Relaxed structures from a DFT study of these cases:
- a 2-atom Co cluster on bare θ-TaN(0001), ending in Ta
- a single Co adatom on bare θ-TaN(0001), ending in Ta
- a 3-atom Co cluster on bare θ-TaN(0001), ending in Ta
- a 4-atom Co cluster on bare θ-TaN(0001), ending in Ta
- a 5-atom Co cluster on bare θ-TaN(0001), ending in Ta
- a 6-atom Co cluster on bare θ-TaN(0001), ending in Ta

They can include metastable forms and reference structures, such as a clean host or a free molecule. Learned potentials proposed many of the starting structures, and made any amorphous part.

A slab (Co5N36Ta48, net moment 6.8 μB), relaxed in PBEsol with the first 36 atoms held:
89
Lattice="10.1499 0 0 -5.0749 8.79 0 0 0 27.1" pbc="T T F"
Ta 0 0 2
Ta 5.075 0 2
Ta 2.537 1.465 2
Ta 7.612 1.465 2
Ta 0 2.93 2
Ta 5.075 2.93 2
Ta -2.538 4.395 2
Ta 2.537 4.395 2
Ta 0 5.86 2
Ta 5.075 5.86 2
Ta -2.538 7.325 2
Ta 2.537 7.325 2
N 3.383 0 3.44
N 8.458 0 3.44
N 0.846 1.465 3.44
N 5.921 1.465 3.44
N -1.692 2.93 3.44
N 3.383 2.93 3.44
N 0.846 4.395 3.44
N 5.921 4.395 3.44
N -1.692 5.86 3.44
N 3.383 5.86 3.44
N -4.229 7.325 3.44
N 0.846 7.325 3.44
Ta 0 0 4.88
Ta 5.075 0 4.88
Ta 2.537 1.465 4.88
Ta 7.612 1.465 4.88
Ta 0 2.93 4.88
Ta 5.075 2.93 4.88
Ta -2.538 4.395 4.88
Ta 2.537 4.395 4.88
Ta 0 5.86 4.88
Ta 5.075 5.86 4.88
Ta -2.538 7.325 4.88
Ta 2.537 7.325 4.88
N 3.382 0 6.314
N 0.847 1.467 6.316
N 5.916 1.467 6.311
N -1.689 2.934 6.314
N 3.382 2.931 6.314
N 0.845 4.395 6.317
N 5.921 4.397 6.316
N -1.692 5.859 6.317
N 3.384 5.859 6.314
N -4.228 7.325 6.315
N 0.844 7.321 6.316
N 3.386 8.787 6.311
Ta 7.612 1.465 7.734
Ta 0.004 0 7.755
Ta 2.536 1.465 7.757
Ta 0.002 2.933 7.763
Ta 5.072 2.934 7.755
Ta -2.536 4.398 7.763
Ta 2.538 4.394 7.759
Ta -0.001 5.858 7.766
Ta 5.076 5.858 7.757
Ta -2.538 7.325 7.759
Ta 2.538 7.321 7.752
Ta -0.004 8.788 7.752
N 5.9 1.472 9.135
N 3.399 8.775 9.135
N 3.37 0.001 9.153
N 0.857 1.468 9.166
N -1.688 2.937 9.154
N 3.376 2.933 9.168
N 0.853 4.393 9.172
N 5.918 4.406 9.166
N 3.39 5.849 9.153
N -1.698 5.865 9.172
N -4.223 7.32 9.168
N 0.837 7.31 9.171
Ta 0.014 0.001 10.631
Ta 5.053 0.002 10.631
Ta 2.549 1.485 10.621
Ta 7.605 1.453 10.555
Ta 5.068 2.942 10.631
Ta 2.529 4.403 10.624
Ta 5.086 5.88 10.621
Ta -2.526 7.322 10.624
Ta 2.55 7.307 10.63
Ta -0.003 2.921 10.652
Ta 7.606 4.388 10.652
Ta -0.004 5.853 10.654
Co 8.301 0.108 12.487
Co 6.093 1.383 12.486
Co 8.307 2.668 12.472
Co 1.001 7.595 12.481
Co 6.865 0.171 14.176

A slab (Co5N36Ta48, net moment 3.2 μB), relaxed in PBEsol with the first 36 atoms held:
89
Lattice="10.1499 0 0 -5.0749 8.79 0 0 0 27.1" pbc="T T F"
Ta 0 0 2
Ta 5.075 0 2
Ta 2.537 1.465 2
Ta 7.612 1.465 2
Ta 0 2.93 2
Ta 5.075 2.93 2
Ta -2.538 4.395 2
Ta 2.537 4.395 2
Ta 0 5.86 2
Ta 5.075 5.86 2
Ta -2.538 7.325 2
Ta 2.537 7.325 2
N 3.383 0 3.44
N 8.458 0 3.44
N 0.846 1.465 3.44
N 5.921 1.465 3.44
N -1.692 2.93 3.44
N 3.383 2.93 3.44
N 0.846 4.395 3.44
N 5.921 4.395 3.44
N -1.692 5.86 3.44
N 3.383 5.86 3.44
N -4.229 7.325 3.44
N 0.846 7.325 3.44
Ta 0 0 4.88
Ta 5.075 0 4.88
Ta 2.537 1.465 4.88
Ta 7.612 1.465 4.88
Ta 0 2.93 4.88
Ta 5.075 2.93 4.88
Ta -2.538 4.395 4.88
Ta 2.537 4.395 4.88
Ta 0 5.86 4.88
Ta 5.075 5.86 4.88
Ta -2.538 7.325 4.88
Ta 2.537 7.325 4.88
N 3.384 -0.001 6.314
N 8.455 0.004 6.315
N 0.846 1.467 6.313
N 5.921 1.466 6.317
N 3.384 2.928 6.315
N 8.457 2.93 6.317
N 0.845 4.394 6.314
N 5.923 4.391 6.314
N -1.691 5.859 6.315
N 3.379 5.858 6.311
N -4.226 7.328 6.31
N 0.844 7.325 6.313
Ta 5.075 5.86 7.737
Ta 0.001 0.004 7.75
Ta 5.074 0.001 7.758
Ta 2.539 1.467 7.757
Ta 7.611 1.467 7.769
Ta -0.001 2.931 7.758
Ta 5.076 2.926 7.764
Ta -2.535 4.392 7.764
Ta 2.535 4.392 7.756
Ta -0.003 5.86 7.757
Ta -2.534 7.325 7.756
Ta 2.533 7.326 7.75
N 0.854 1.481 9.148
N 3.362 5.854 9.136
N -4.214 7.339 9.136
N 0.827 7.326 9.148
N 3.389 0.005 9.168
N 8.449 0.015 9.169
N 5.919 1.459 9.174
N -1.686 2.928 9.174
N 3.379 2.92 9.164
N 0.838 4.392 9.168
N 5.925 4.388 9.156
N -1.681 5.859 9.163
Ta 0.01 0.026 10.619
Ta 2.544 1.445 10.621
Ta 0.003 2.923 10.622
Ta 2.538 4.39 10.638
Ta 0.014 5.844 10.621
Ta 5.071 5.867 10.569
Ta -2.534 7.321 10.638
Ta 2.509 7.329 10.62
Ta 0.003 8.784 10.622
Ta 7.61 1.469 10.662
Ta 5.074 2.942 10.658
Ta 7.602 4.402 10.658
Co 5.807 4.59 12.435
Co 3.55 5.921 12.467
Co 5.784 7.212 12.467
Co 3.617 8.386 12.485
Co 4.978 6.027 14.135

A slab (Co5N36Ta48, net moment 13.1 μB), relaxed in r2SCAN+rVV10 with the first 36 atoms held:
89
Lattice="10.1499 0 0 -5.0749 8.79 0 0 0 27.1" pbc="T T F"
Ta 0 0 2
Ta 5.075 0 2
Ta 2.537 1.465 2
Ta 7.612 1.465 2
Ta 0 2.93 2
Ta 5.075 2.93 2
Ta -2.538 4.395 2
Ta 2.537 4.395 2
Ta 0 5.86 2
Ta 5.075 5.86 2
Ta -2.538 7.325 2
Ta 2.537 7.325 2
N 3.383 0 3.44
N 8.458 0 3.44
N 0.846 1.465 3.44
N 5.921 1.465 3.44
N -1.692 2.93 3.44
N 3.383 2.93 3.44
N 0.846 4.395 3.44
N 5.921 4.395 3.44
N -1.692 5.86 3.44
N 3.383 5.86 3.44
N -4.229 7.325 3.44
N 0.846 7.325 3.44
Ta 0 0 4.88
Ta 5.075 0 4.88
Ta 2.537 1.465 4.88
Ta 7.612 1.465 4.88
Ta 0 2.93 4.88
Ta 5.075 2.93 4.88
Ta -2.538 4.395 4.88
Ta 2.537 4.395 4.88
Ta 0 5.86 4.88
Ta 5.075 5.86 4.88
Ta -2.538 7.325 4.88
Ta 2.537 7.325 4.88
N 3.385 0.002 6.318
N 8.457 0.001 6.32
N 0.845 1.468 6.321
N 5.921 1.464 6.322
N -1.692 2.93 6.32
N 3.383 2.93 6.32
N 0.846 4.396 6.322
N 5.92 4.392 6.321
N -1.69 5.858 6.318
N 3.382 5.859 6.32
N 0.847 7.325 6.322
N 5.918 7.325 6.316
Ta -0.002 0.002 7.764
Ta 5.077 0 7.771
Ta 2.537 1.466 7.766
Ta 7.612 1.465 7.771
Ta -0.001 2.931 7.773
Ta 5.074 2.929 7.773
Ta 2.537 4.395 7.771
Ta 7.612 4.394 7.766
Ta 0.003 5.86 7.771
Ta 5.073 5.858 7.764
Ta -2.538 7.325 7.754
Ta 2.536 7.325 7.768
N 3.394 0.004 9.169
N 8.447 0.003 9.178
N 0.836 1.48 9.187
N 5.928 1.46 9.19
N 3.382 2.938 9.176
N 8.457 2.922 9.176
N 0.853 4.4 9.19
N 5.911 4.38 9.187
N -1.681 5.856 9.168
N 3.372 5.857 9.178
N 0.859 7.325 9.184
N 5.908 7.325 9.156
Ta -2.53 7.325 10.62
Ta 5.081 0.003 10.666
Ta 2.544 1.487 10.653
Ta 7.614 1.462 10.663
Ta 5.072 2.91 10.668
Ta -0.002 2.95 10.668
Ta 2.539 4.398 10.663
Ta 7.619 4.373 10.653
Ta 0.006 5.857 10.666
Ta 5.054 5.863 10.652
Ta 2.546 7.325 10.655
Ta 5.054 8.787 10.652
Co 0.977 1.171 12.581
Co 6.052 4.69 12.581
Co -1.926 5.93 12.589
Co -4.011 7.325 12.581
Co -1.927 8.72 12.589

A slab (Co5N36Ta48, net moment 7.2 μB), relaxed in RPBE with the first 36 atoms held:
89
Lattice="10.1499 0 0 -5.0749 8.79 0 0 0 27.1" pbc="T T F"
Ta 0 0 2
Ta 5.075 0 2
Ta 2.537 1.465 2
Ta 7.612 1.465 2
Ta 0 2.93 2
Ta 5.075 2.93 2
Ta -2.538 4.395 2
Ta 2.537 4.395 2
Ta 0 5.86 2
Ta 5.075 5.86 2
Ta -2.538 7.325 2
Ta 2.537 7.325 2
N 3.383 0 3.44
N 8.458 0 3.44
N 0.846 1.465 3.44
N 5.921 1.465 3.44
N -1.692 2.93 3.44
N 3.383 2.93 3.44
N 0.846 4.395 3.44
N 5.921 4.395 3.44
N -1.692 5.86 3.44
N 3.383 5.86 3.44
N -4.229 7.325 3.44
N 0.846 7.325 3.44
Ta 0 0 4.88
Ta 5.075 0 4.88
Ta 2.537 1.465 4.88
Ta 7.612 1.465 4.88
Ta 0 2.93 4.88
Ta 5.075 2.93 4.88
Ta -2.538 4.395 4.88
Ta 2.537 4.395 4.88
Ta 0 5.86 4.88
Ta 5.075 5.86 4.88
Ta -2.538 7.325 4.88
Ta 2.537 7.325 4.88
N 3.385 0.002 6.34
N 8.457 0.001 6.341
N 0.845 1.467 6.345
N 5.921 1.465 6.343
N -1.691 2.93 6.343
N 3.384 2.93 6.343
N 0.846 4.395 6.343
N 5.92 4.393 6.345
N -1.69 5.858 6.34
N 3.382 5.859 6.341
N 0.846 7.325 6.344
N 5.918 7.325 6.339
Ta 5.077 0.001 7.814
Ta 10.148 0.001 7.81
Ta 2.538 1.466 7.812
Ta 7.612 1.465 7.813
Ta -0.001 2.929 7.817
Ta 5.074 2.931 7.817
Ta -2.537 4.394 7.812
Ta 2.537 4.395 7.813
Ta 0.002 5.859 7.814
Ta 5.073 5.859 7.81
Ta -2.538 7.325 7.798
Ta 2.535 7.325 7.809
N 3.395 0.006 9.234
N 8.443 0.003 9.242
N 3.384 2.938 9.242
N 8.459 2.922 9.242
N -1.68 5.854 9.234
N 3.368 5.857 9.242
N 0.856 7.325 9.247
N 5.906 7.325 9.223
N 0.838 1.477 9.257
N 5.928 1.464 9.255
N 0.853 4.396 9.255
N 5.913 4.383 9.256
Ta 10.119 0.002 10.75
Ta 7.613 1.47 10.736
Ta 2.538 4.39 10.736
Ta 5.044 5.858 10.75
Ta -2.525 7.325 10.695
Ta 2.532 7.325 10.726
Ta 5.088 0.005 10.753
Ta 2.547 1.481 10.754
Ta 0.004 2.94 10.755
Ta 5.079 2.92 10.755
Ta -2.527 4.379 10.754
Ta 0.013 5.854 10.753
Co 0.996 1.151 12.671
Co 6.071 4.71 12.672
Co -1.888 5.988 12.683
Co -4.017 7.325 12.666
Co -1.888 8.662 12.683

A slab (Co5N36Ta48, net moment 14.2 μB), relaxed in r2SCAN+rVV10 with the first 36 atoms held:
89
Lattice="10.1499 0 0 -5.0749 8.79 0 0 0 27.1" pbc="T T F"
Ta 0 0 2
Ta 5.075 0 2
Ta 2.537 1.465 2
Ta 7.612 1.465 2
Ta 0 2.93 2
Ta 5.075 2.93 2
Ta -2.538 4.395 2
Ta 2.537 4.395 2
Ta 0 5.86 2
Ta 5.075 5.86 2
Ta -2.538 7.325 2
Ta 2.537 7.325 2
N 3.383 0 3.44
N 8.458 0 3.44
N 0.846 1.465 3.44
N 5.921 1.465 3.44
N -1.692 2.93 3.44
N 3.383 2.93 3.44
N 0.846 4.395 3.44
N 5.921 4.395 3.44
N -1.692 5.86 3.44
N 3.383 5.86 3.44
N -4.229 7.325 3.44
N 0.846 7.325 3.44
Ta 0 0 4.88
Ta 5.075 0 4.88
Ta 2.537 1.465 4.88
Ta 7.612 1.465 4.88
Ta 0 2.93 4.88
Ta 5.075 2.93 4.88
Ta -2.538 4.395 4.88
Ta 2.537 4.395 4.88
Ta 0 5.86 4.88
Ta 5.075 5.86 4.88
Ta -2.538 7.325 4.88
Ta 2.537 7.325 4.88
N 3.385 0 6.321
N 8.456 0.004 6.321
N 0.846 1.466 6.32
N 5.92 1.466 6.324
N -1.692 2.931 6.324
N 3.384 2.928 6.322
N 0.845 4.394 6.321
N 5.922 4.392 6.322
N -1.691 5.858 6.322
N 3.381 5.859 6.318
N -4.227 7.326 6.318
N 0.845 7.326 6.32
Ta 0.001 0.002 7.762
Ta 5.075 0 7.77
Ta 2.538 1.465 7.768
Ta 7.61 1.468 7.776
Ta 0 2.93 7.77
Ta 5.076 2.929 7.775
Ta -2.538 4.394 7.775
Ta 2.535 4.392 7.767
Ta 0 5.86 7.768
Ta 5.075 5.86 7.757
Ta -2.534 7.325 7.767
Ta 2.535 7.325 7.762
N 3.388 0.003 9.186
N 8.448 0.017 9.185
N 0.851 1.473 9.174
N 5.915 1.463 9.191
N -1.687 2.934 9.191
N 3.378 2.916 9.181
N 0.841 4.392 9.186
N 5.922 4.393 9.187
N -1.677 5.857 9.181
N 3.369 5.854 9.162
N -4.217 7.335 9.162
N 0.836 7.324 9.174
Ta 0 0.016 10.633
Ta 5.066 5.874 10.623
Ta 2.523 7.333 10.633
Ta 5.077 0.008 10.652
Ta 2.542 1.44 10.656
Ta 7.601 1.485 10.678
Ta -0.008 2.932 10.652
Ta 5.059 2.922 10.675
Ta -2.523 4.404 10.675
Ta 2.537 4.371 10.654
Ta 0.019 5.844 10.656
Ta -2.517 7.313 10.654
Co 5.799 4.606 12.627
Co 3.506 5.913 12.604
Co 5.813 7.245 12.604
Co 3.633 8.358 12.629
Co 4.914 6.138 14.402

A slab (Co5N36Ta48, net moment 4.6 μB), relaxed in RPBE with the first 36 atoms held:
89
Lattice="10.1499 0 0 -5.0749 8.79 0 0 0 27.1" pbc="T T F"
Ta 0 0 2
Ta 5.075 0 2
Ta 2.537 1.465 2
Ta 7.612 1.465 2
Ta 0 2.93 2
Ta 5.075 2.93 2
Ta -2.538 4.395 2
Ta 2.537 4.395 2
Ta 0 5.86 2
Ta 5.075 5.86 2
Ta -2.538 7.325 2
Ta 2.537 7.325 2
N 3.383 0 3.44
N 8.458 0 3.44
N 0.846 1.465 3.44
N 5.921 1.465 3.44
N -1.692 2.93 3.44
N 3.383 2.93 3.44
N 0.846 4.395 3.44
N 5.921 4.395 3.44
N -1.692 5.86 3.44
N 3.383 5.86 3.44
N -4.229 7.325 3.44
N 0.846 7.325 3.44
Ta 0 0 4.88
Ta 5.075 0 4.88
Ta 2.537 1.465 4.88
Ta 7.612 1.465 4.88
Ta 0 2.93 4.88
Ta 5.075 2.93 4.88
Ta -2.538 4.395 4.88
Ta 2.537 4.395 4.88
Ta 0 5.86 4.88
Ta 5.075 5.86 4.88
Ta -2.538 7.325 4.88
Ta 2.537 7.325 4.88
N 3.384 0 6.342
N 8.456 0.003 6.344
N 0.846 1.466 6.342
N 5.921 1.467 6.346
N 3.384 2.928 6.344
N 8.457 2.931 6.346
N 0.845 4.394 6.342
N 5.922 4.393 6.345
N -1.691 5.858 6.344
N 3.381 5.859 6.341
N -4.228 7.326 6.341
N 0.845 7.325 6.342
Ta 0 0.003 7.807
Ta 5.075 0.001 7.811
Ta 2.539 1.466 7.81
Ta 7.611 1.467 7.822
Ta -0.002 2.93 7.811
Ta 5.076 2.929 7.819
Ta -2.537 4.393 7.819
Ta 2.536 4.393 7.809
Ta -0.002 5.859 7.81
Ta 5.075 5.86 7.803
Ta -2.535 7.325 7.809
Ta 2.535 7.326 7.807
N 3.391 0.003 9.249
N 0.851 1.476 9.234
N 3.378 2.917 9.246
N 0.839 4.39 9.249
N -1.678 5.858 9.246
N 3.368 5.855 9.231
N -4.218 7.336 9.231
N 0.833 7.326 9.234
N 8.45 0.015 9.257
N 5.919 1.462 9.259
N -1.688 2.93 9.259
N 5.921 4.394 9.253
Ta 0.008 0.025 10.729
Ta 2.537 1.443 10.737
Ta 0.003 2.926 10.733
Ta 2.534 4.377 10.732
Ta 0.019 5.85 10.737
Ta 5.07 5.868 10.716
Ta -2.52 7.319 10.732
Ta 2.512 7.331 10.729
Ta 0.002 8.785 10.733
Ta 7.603 1.481 10.771
Ta 5.066 2.933 10.766
Ta -2.536 4.404 10.766
Co 5.824 4.563 12.663
Co 3.467 5.883 12.702
Co 5.859 7.264 12.702
Co 3.646 8.335 12.737
Co 4.892 6.177 14.428

A slab (Co6N36Ta48, net moment 6.8 μB), relaxed in PBEsol with the first 36 atoms held:
90
Lattice="10.1499 0 0 -5.0749 8.79 0 0 0 27.1" pbc="T T F"
Ta 0 0 2
Ta 5.075 0 2
Ta 2.537 1.465 2
Ta 7.612 1.465 2
Ta 0 2.93 2
Ta 5.075 2.93 2
Ta -2.538 4.395 2
Ta 2.537 4.395 2
Ta 0 5.86 2
Ta 5.075 5.86 2
Ta -2.538 7.325 2
Ta 2.537 7.325 2
N 3.383 0 3.44
N 8.458 0 3.44
N 0.846 1.465 3.44
N 5.921 1.465 3.44
N -1.692 2.93 3.44
N 3.383 2.93 3.44
N 0.846 4.395 3.44
N 5.921 4.395 3.44
N -1.692 5.86 3.44
N 3.383 5.86 3.44
N -4.229 7.325 3.44
N 0.846 7.325 3.44
Ta 0 0 4.88
Ta 5.075 0 4.88
Ta 2.537 1.465 4.88
Ta 7.612 1.465 4.88
Ta 0 2.93 4.88
Ta 5.075 2.93 4.88
Ta -2.538 4.395 4.88
Ta 2.537 4.395 4.88
Ta 0 5.86 4.88
Ta 5.075 5.86 4.88
Ta -2.538 7.325 4.88
Ta 2.537 7.325 4.88
N 3.384 0.002 6.309
N 0.843 1.467 6.316
N 5.922 1.466 6.312
N -1.692 2.93 6.316
N 3.383 2.932 6.312
N 0.845 4.393 6.315
N 5.921 4.395 6.317
N -1.692 5.855 6.312
N 3.383 5.86 6.316
N 0.849 7.323 6.316
N 5.916 7.323 6.312
N 3.381 8.789 6.315
Ta 5.078 0.002 7.75
Ta 2.538 1.469 7.75
Ta -2.538 7.324 7.738
Ta 7.613 1.466 7.759
Ta 0 2.929 7.766
Ta 5.077 2.934 7.756
Ta 2.538 4.396 7.759
Ta 7.613 4.392 7.762
Ta 0.001 5.855 7.755
Ta 5.071 5.859 7.762
Ta 2.536 7.325 7.766
Ta 5.07 8.789 7.755
N 3.392 0.015 9.127
N -1.693 5.846 9.146
N 5.909 7.316 9.147
N 8.442 0.002 9.16
N 0.837 1.472 9.168
N 5.932 1.481 9.153
N 3.391 2.948 9.153
N 8.455 2.922 9.177
N 0.856 4.382 9.16
N 5.917 4.389 9.166
N 3.377 5.854 9.177
N 0.856 7.321 9.168
Ta 5.088 0.023 10.619
Ta 2.551 1.488 10.619
Ta 7.612 1.462 10.625
Ta 5.079 2.937 10.62
Ta 2.535 4.394 10.625
Ta 0.005 5.837 10.633
Ta -2.537 7.326 10.58
Ta 5.052 8.783 10.633
Ta -0.006 2.91 10.654
Ta -2.534 4.396 10.652
Ta 5.074 5.864 10.652
Ta 2.523 7.311 10.654
Co 1.107 1.05 12.491
Co -1.753 6.108 12.513
Co 0.355 7.344 12.491
Co -3.984 7.397 12.513
Co -1.776 8.644 12.512
Co -2.468 7.445 14.206

A slab (Co6N36Ta48, net moment 6.2 μB), relaxed in PBEsol with the first 36 atoms held:
90
Lattice="10.1499 0 0 -5.0749 8.79 0 0 0 27.1" pbc="T T F"
Ta 0 0 2
Ta 5.075 0 2
Ta 2.537 1.465 2
Ta 7.612 1.465 2
Ta 0 2.93 2
Ta 5.075 2.93 2
Ta -2.538 4.395 2
Ta 2.537 4.395 2
Ta 0 5.86 2
Ta 5.075 5.86 2
Ta -2.538 7.325 2
Ta 2.537 7.325 2
N 3.383 0 3.44
N 8.458 0 3.44
N 0.846 1.465 3.44
N 5.921 1.465 3.44
N -1.692 2.93 3.44
N 3.383 2.93 3.44
N 0.846 4.395 3.44
N 5.921 4.395 3.44
N -1.692 5.86 3.44
N 3.383 5.86 3.44
N -4.229 7.325 3.44
N 0.846 7.325 3.44
Ta 0 0 4.88
Ta 5.075 0 4.88
Ta 2.537 1.465 4.88
Ta 7.612 1.465 4.88
Ta 0 2.93 4.88
Ta 5.075 2.93 4.88
Ta -2.538 4.395 4.88
Ta 2.537 4.395 4.88
Ta 0 5.86 4.88
Ta 5.075 5.86 4.88
Ta -2.538 7.325 4.88
Ta 2.537 7.325 4.88
N 0.847 1.465 6.314
N 5.92 1.463 6.313
N -1.69 2.929 6.313
N 3.379 2.931 6.317
N 0.848 4.396 6.318
N 5.919 4.397 6.318
N -1.691 5.863 6.317
N 3.384 5.857 6.32
N -4.228 7.323 6.32
N 0.844 7.324 6.314
N -1.694 8.789 6.318
N 3.383 8.789 6.312
Ta 7.615 1.46 7.748
Ta 5.073 2.929 7.75
Ta 0.003 0 7.751
Ta 2.538 1.468 7.76
Ta 0.004 2.932 7.754
Ta -2.535 4.395 7.75
Ta 2.535 4.396 7.769
Ta -0.004 5.861 7.76
Ta 5.076 5.858 7.768
Ta -2.537 7.327 7.768
Ta 2.535 7.322 7.751
Ta -0.004 8.788 7.754
N 5.927 1.442 9.144
N -1.676 2.912 9.143
N 3.383 8.789 9.128
N 3.382 0.005 9.176
N 0.858 1.482 9.16
N 3.365 2.928 9.17
N 0.841 4.397 9.176
N 5.923 4.389 9.169
N -1.682 5.874 9.17
N 3.369 5.858 9.174
N -4.222 7.336 9.174
N 0.825 7.322 9.16
Ta 10.124 0.03 10.606
Ta 2.517 1.451 10.636
Ta 7.612 1.465 10.623
Ta 0.011 2.94 10.62
Ta 5.062 2.88 10.59
Ta -2.487 4.381 10.591
Ta 0.021 5.869 10.636
Ta 2.523 7.361 10.605
Ta -0.017 8.785 10.621
Ta 2.531 4.412 10.681
Ta 5.061 5.888 10.689
Ta -2.549 7.337 10.68
Co 6.686 3.064 12.413
Co 3.417 6.141 12.509
Co 5.666 7.439 12.508
Co 4.585 4.184 12.577
Co 6.77 5.444 12.576
Co 5.103 5.815 14.045

A slab (Co6N36Ta48, net moment 5.3 μB), relaxed in PBEsol with the first 36 atoms held:
90
Lattice="10.1499 0 0 -5.0749 8.79 0 0 0 27.1" pbc="T T F"
Ta 0 0 2
Ta 5.075 0 2
Ta 2.537 1.465 2
Ta 7.612 1.465 2
Ta 0 2.93 2
Ta 5.075 2.93 2
Ta -2.538 4.395 2
Ta 2.537 4.395 2
Ta 0 5.86 2
Ta 5.075 5.86 2
Ta -2.538 7.325 2
Ta 2.537 7.325 2
N 3.383 0 3.44
N 8.458 0 3.44
N 0.846 1.465 3.44
N 5.921 1.465 3.44
N -1.692 2.93 3.44
N 3.383 2.93 3.44
N 0.846 4.395 3.44
N 5.921 4.395 3.44
N -1.692 5.86 3.44
N 3.383 5.86 3.44
N -4.229 7.325 3.44
N 0.846 7.325 3.44
Ta 0 0 4.88
Ta 5.075 0 4.88
Ta 2.537 1.465 4.88
Ta 7.612 1.465 4.88
Ta 0 2.93 4.88
Ta 5.075 2.93 4.88
Ta -2.538 4.395 4.88
Ta 2.537 4.395 4.88
Ta 0 5.86 4.88
Ta 5.075 5.86 4.88
Ta -2.538 7.325 4.88
Ta 2.537 7.325 4.88
N 0.844 1.466 6.314
N 5.923 1.461 6.309
N -1.69 2.93 6.317
N 3.379 2.93 6.309
N 0.844 4.395 6.314
N 5.923 4.399 6.309
N -1.692 5.862 6.314
N 3.382 5.861 6.317
N -4.228 7.326 6.314
N 0.847 7.324 6.314
N -1.693 8.789 6.317
N 3.383 8.788 6.314
Ta 5.075 2.93 7.733
Ta 0 0 7.758
Ta 2.533 1.465 7.755
Ta 7.614 1.461 7.755
Ta -0.004 2.93 7.763
Ta -2.535 4.399 7.755
Ta 2.533 4.395 7.755
Ta 0 5.86 7.758
Ta 5.077 5.864 7.755
Ta -2.536 7.328 7.763
Ta 2.539 7.322 7.763
Ta 0.002 8.786 7.755
N 5.927 1.454 9.135
N 3.371 2.93 9.135
N 5.927 4.406 9.135
N 0.827 1.461 9.161
N -1.681 2.93 9.17
N 0.827 4.399 9.161
N -1.679 5.875 9.161
N 3.378 5.87 9.17
N -4.223 7.344 9.161
N 0.852 7.307 9.161
N -1.697 8.78 9.17
N 3.396 8.776 9.161
Ta 0 0 10.624
Ta 7.622 1.437 10.644
Ta 2.507 1.471 10.644
Ta -0.026 2.93 10.648
Ta 5.075 2.93 10.557
Ta -2.527 4.424 10.644
Ta 2.507 4.39 10.644
Ta 0 5.86 10.624
Ta 5.095 5.883 10.644
Ta -2.525 7.347 10.648
Ta 2.55 7.303 10.648
Ta 0.02 8.767 10.644
Co 3.635 0.437 12.483
Co 5.792 1.689 12.477
Co 3.641 2.931 12.477
Co 7.956 2.93 12.482
Co 5.792 4.173 12.476
Co 3.634 5.425 12.482

A slab (Co6N36Ta48, net moment 6.6 μB), relaxed in PBEsol with the first 36 atoms held:
90
Lattice="10.1499 0 0 -5.0749 8.79 0 0 0 27.1" pbc="T T F"
Ta 0 0 2
Ta 5.075 0 2
Ta 2.537 1.465 2
Ta 7.612 1.465 2
Ta 0 2.93 2
Ta 5.075 2.93 2
Ta -2.538 4.395 2
Ta 2.537 4.395 2
Ta 0 5.86 2
Ta 5.075 5.86 2
Ta -2.538 7.325 2
Ta 2.537 7.325 2
N 3.383 0 3.44
N 8.458 0 3.44
N 0.846 1.465 3.44
N 5.921 1.465 3.44
N -1.692 2.93 3.44
N 3.383 2.93 3.44
N 0.846 4.395 3.44
N 5.921 4.395 3.44
N -1.692 5.86 3.44
N 3.383 5.86 3.44
N -4.229 7.325 3.44
N 0.846 7.325 3.44
Ta 0 0 4.88
Ta 5.075 0 4.88
Ta 2.537 1.465 4.88
Ta 7.612 1.465 4.88
Ta 0 2.93 4.88
Ta 5.075 2.93 4.88
Ta -2.538 4.395 4.88
Ta 2.537 4.395 4.88
Ta 0 5.86 4.88
Ta 5.075 5.86 4.88
Ta -2.538 7.325 4.88
Ta 2.537 7.325 4.88
N 3.385 0.003 6.309
N 8.457 -0.001 6.315
N 0.843 1.467 6.316
N 5.923 1.467 6.312
N -1.692 2.93 6.316
N 3.384 2.933 6.312
N 0.846 4.394 6.315
N 5.921 4.396 6.316
N -1.691 5.856 6.311
N 3.383 5.86 6.316
N 0.849 7.324 6.316
N 5.917 7.324 6.311
Ta 5.078 0.003 7.75
Ta 2.538 1.469 7.75
Ta -2.538 7.325 7.737
Ta 7.613 1.466 7.759
Ta 0 2.929 7.765
Ta 5.077 2.935 7.756
Ta 2.538 4.396 7.759
Ta 7.613 4.391 7.762
Ta 0.001 5.855 7.755
Ta 5.071 5.859 7.762
Ta 2.536 7.325 7.765
Ta 5.07 8.789 7.755
N 3.393 0.018 9.127
N -1.692 5.847 9.145
N 5.909 7.319 9.145
N 8.443 0.002 9.159
N 0.838 1.474 9.168
N 5.933 1.483 9.153
N 8.456 2.922 9.177
N 3.392 2.95 9.153
N 0.855 4.383 9.159
N 5.918 4.391 9.166
N 3.377 5.855 9.177
N 0.857 7.322 9.168
Ta 5.092 0.025 10.62
Ta 2.551 1.493 10.62
Ta 7.614 1.461 10.624
Ta 5.08 2.939 10.618
Ta 2.532 4.395 10.624
Ta 0.003 5.835 10.631
Ta -2.536 7.328 10.573
Ta 5.052 8.78 10.631
Ta -0.008 2.909 10.651
Ta -2.531 4.399 10.652
Ta 5.075 5.868 10.652
Ta 2.523 7.308 10.651
Co 1.113 1.037 12.492
Co -1.762 6.111 12.506
Co 0.341 7.343 12.492
Co -3.977 7.391 12.506
Co -1.78 8.637 12.516
Co -2.47 7.441 14.209
